Relaxed crystal structures

Ni6GeSi (P4/mmm), relaxed in r2SCAN+rVV10:
{"group": "P4/mmm", "cell": {"a": 3.487, "c": 6.973}, "sites": [["Si", "1a", 0, 0, 0], ["Ge", "1b", 0, 0, 0.5], ["Ni", "1c", 0.5, 0.5, 0], ["Ni", "1d", 0.5, 0.5, 0.5], ["Ni", "4i", 0, 0.5, 0.2435]]}

Li2Pd4GeSi (P4/mmm), relaxed in r2SCAN+rVV10:
{"group": "P4/mmm", "cell": {"a": 4.154, "c": 6.101}, "sites": [["Si", "1a", 0, 0, 0], ["Ge", "1d", 0.5, 0.5, 0.5], ["Li", "1c", 0.5, 0.5, 0], ["Li", "1b", 0, 0, 0.5], ["Pd", "4i", 0, 0.5, 0.241]]}

Li2Pt4GeSi (P4/mmm), relaxed in r2SCAN+rVV10:
{"group": "P4/mmm", "cell": {"a": 3.939, "c": 6.857}, "sites": [["Si", "1a", 0, 0, 0], ["Ge", "1d", 0.5, 0.5, 0.5], ["Li", "1c", 0.5, 0.5, 0], ["Li", "1b", 0, 0, 0.5], ["Pt", "4i", 0, 0.5, 0.2355]]}

Li2Pd4GeSi (P21/m), relaxed in r2SCAN+rVV10:
{"group": "P2_1/m", "cell": {"a": 4.216, "b": 5.913, "c": 8.445, "beta": 90.8}, "sites": [["Ge", "2e", 0.2423, 0.25, 0.1229], ["Si", "2e", 0.2536, 0.25, 0.6227], ["Li", "2e", 0.7585, 0.25, 0.8795], ["Li", "2e", 0.7465, 0.25, 0.3748], ["Pd", "4f", 0.2591, 0.0048, 0.8648], ["Pd", "4f", 0.2458, -0.0041, 0.3809]]}

Li2Ni4GeSi (Pmmn), relaxed in r2SCAN+rVV10:
{"group": "Pmmn", "origin": 2, "cell": {"a": 3.917, "b": 5.514, "c": 7.851}, "sites": [["Ge", "2a", 0.25, 0.25, 0.1253], ["Si", "2a", 0.25, 0.25, 0.6227], ["Li", "2b", 0.25, 0.75, 0.123], ["Li", "2b", 0.25, 0.75, 0.6255], ["Ni", "4e", 0.25, 0.0056, 0.8677], ["Ni", "4e", 0.25, -0.0047, 0.38]]}

LiPd4GeSi (P4/mmm), relaxed in r2SCAN+rVV10:
{"group": "P4/mmm", "cell": {"a": 3.963, "c": 6.362}, "sites": [["Si", "1a", 0, 0, 0], ["Ge", "1d", 0.5, 0.5, 0.5], ["Li", "1b", 0, 0, 0.5], ["Pd", "4i", 0, 0.5, 0.2277]]}

Li4Rh4Pd8Ge3Si3 (C2/m), relaxed in r2SCAN+rVV10:
{"group": "C2/m", "cell": {"a": 13.314, "b": 5.743, "c": 8.295, "beta": 110.94}, "sites": [["Si", "2a", 0, 0, 0], ["Li", "2b", 0, 0.5, 0], ["Ge", "2c", 0, 0, 0.5], ["Li", "2d", 0, 0.5, 0.5], ["Rh", "8j", 0.0062, 0.2434, 0.2484], ["Si", "4i", 0.6582, 0, 0.328], ["Ge", "4i", 0.6547, 0, 0.8269], ["Li", "4i", 0.1661, 0, 0.8317], ["Pd", "8j", 0.167, 0.244, 0.0903], ["Pd", "8j", 0.1738, 0.2482, 0.5794]]}

Na2Li2Rh4Pd8Ge3Si3 (C2/m), relaxed in r2SCAN:
{"group": "C2/m", "cell": {"a": 13.963, "b": 5.757, "c": 8.483, "beta": 113.04}, "sites": [["Si", "2a", 0, 0, 0], ["Li", "2b", 0, 0.5, 0], ["Ge", "2c", 0, 0, 0.5], ["Li", "2d", 0, 0.5, 0.5], ["Rh", "8j", 0.0059, 0.2441, 0.2501], ["Si", "4i", 0.6544, 0, 0.3312], ["Ge", "4i", 0.6501, 0, 0.8234], ["Na", "4i", 0.174, 0, 0.8441], ["Pd", "8j", 0.1586, 0.2418, 0.1035], ["Pd", "8j", 0.1752, 0.2498, 0.5741]]}

Li4Rh4Pd4Pt4Ge3Si3 (C2/m), relaxed in r2SCAN+rVV10:
{"group": "C2/m", "cell": {"a": 13.373, "b": 5.722, "c": 8.325, "beta": 111.36}, "sites": [["Si", "2a", 0, 0, 0], ["Li", "2b", 0, 0.5, 0], ["Ge", "2c", 0, 0, 0.5], ["Li", "2d", 0, 0.5, 0.5], ["Rh", "8j", 0.0078, 0.2439, 0.2488], ["Si", "4i", 0.6598, 0, 0.3255], ["Ge", "4i", 0.6538, 0, 0.8245], ["Li", "4i", 0.1633, 0, 0.8264], ["Pt", "8j", 0.1672, 0.245, 0.0882], ["Pd", "8j", 0.1737, 0.2494, 0.5781]]}

Li6Rh4Pd4Pt4Ge3Si3 (C2/m), relaxed in r2SCAN+rVV10:
{"group": "C2/m", "cell": {"a": 13.905, "b": 5.704, "c": 8.497, "beta": 113.81}, "sites": [["Si", "2a", 0, 0, 0], ["Li", "2b", 0, 0.5, 0], ["Ge", "2c", 0, 0, 0.5], ["Li", "2d", 0, 0.5, 0.5], ["Rh", "8j", 0.0009, 0.2469, 0.2477], ["Si", "4i", 0.6546, 0, 0.3294], ["Ge", "4i", 0.6607, 0, 0.8352], ["Li", "4i", 0.1696, 0, 0.8398], ["Li", "4i", 0.1664, 0, 0.341], ["Pt", "8j", 0.1618, 0.2484, 0.0935], ["Pd", "8j", 0.1705, 0.2495, 0.5826]]}

Li6Rh4Pt8Ge3Si3 (C2/m), relaxed in r2SCAN:
{"group": "C2/m", "cell": {"a": 14.129, "b": 5.678, "c": 8.579, "beta": 115}, "sites": [["Si", "2a", 0, 0, 0], ["Li", "2b", 0, 0.5, 0], ["Ge", "2c", 0, 0, 0.5], ["Li", "2d", 0, 0.5, 0.5], ["Rh", "8j", 0.003, 0.2472, 0.2468], ["Si", "4i", 0.6576, 0, 0.333], ["Ge", "4i", 0.6587, 0, 0.8339], ["Li", "4i", 0.1691, 0, 0.8409], ["Li", "4i", 0.1667, 0, 0.3389], ["Pt", "8j", 0.1612, 0.2486, 0.0919], ["Pt", "8j", 0.1706, 0.2492, 0.5831]]}

Li2Rh2Pt2GeSi (P-4m2), relaxed in r2SCAN:
{"group": "P-4m2", "cell": {"a": 4.085, "c": 6.095}, "sites": [["Si", "1a", 0, 0, 0], ["Ge", "1c", 0.5, 0.5, 0.5], ["Li", "1b", 0.5, 0.5, 0], ["Li", "1d", 0, 0, 0.5], ["Rh", "2g", 0, 0.5, 0.2425], ["Pt", "2g", 0, 0.5, 0.7592]]}

Li6Rh4Pt8Ge3Si3 (C2/m), relaxed in r2SCAN+rVV10:
{"group": "C2/m", "cell": {"a": 14.068, "b": 5.665, "c": 8.551, "beta": 114.89}, "sites": [["Si", "2a", 0, 0, 0], ["Li", "2b", 0, 0.5, 0], ["Ge", "2c", 0, 0, 0.5], ["Li", "2d", 0, 0.5, 0.5], ["Rh", "8j", 0.0028, 0.2472, 0.2469], ["Si", "4i", 0.6577, 0, 0.3329], ["Ge", "4i", 0.6591, 0, 0.8338], ["Li", "4i", 0.1689, 0, 0.8405], ["Li", "4i", 0.1664, 0, 0.3384], ["Pt", "8j", 0.1615, 0.2487, 0.0916], ["Pt", "8j", 0.1706, 0.2492, 0.5831]]}

Li6Rh4Pt8Ge3Si3 (P4/mmm), relaxed in r2SCAN+rVV10:
{"group": "P4/mmm", "cell": {"a": 4.007, "c": 19.288}, "sites": [["Si", "1a", 0, 0, 0], ["Li", "1c", 0.5, 0.5, 0], ["Rh", "4i", 0, 0.5, 0.0752], ["Si", "2h", 0.5, 0.5, 0.1464], ["Li", "2g", 0, 0, 0.1512], ["Pt", "4i", 0, 0.5, 0.2296], ["Ge", "2g", 0, 0, 0.3203], ["Li", "2h", 0.5, 0.5, 0.3207], ["Pt", "4i", 0, 0.5, 0.4104], ["Ge", "1d", 0.5, 0.5, 0.5], ["Li", "1b", 0, 0, 0.5]]}

Li6Rh4Pt8Ge3Si3 (P-3m1), relaxed in r2SCAN+rVV10:
{"group": "P-3m1", "cell": {"a": 4.094, "c": 24.814}, "sites": [["Si", "1a", 0, 0, 0], ["Si", "2c", 0, 0, 0.1632], ["Ge", "2c", 0, 0, 0.3284], ["Ge", "1b", 0, 0, 0.5], ["Li", "2d", "1/3", "2/3", 0.0814], ["Li", "2d", "1/3", "2/3", 0.4143], ["Li", "2d", "1/3", "2/3", 0.7542], ["Rh", "2d", "1/3", "2/3", 0.189], ["Rh", "2d", "1/3", "2/3", 0.8627], ["Pt", "2d", "1/3", "2/3", 0.2958], ["Pt", "2d", "1/3", "2/3", 0.5318], ["Pt", "2d", "1/3", "2/3", 0.6399], ["Pt", "2d", "1/3", "2/3", 0.9707]]}
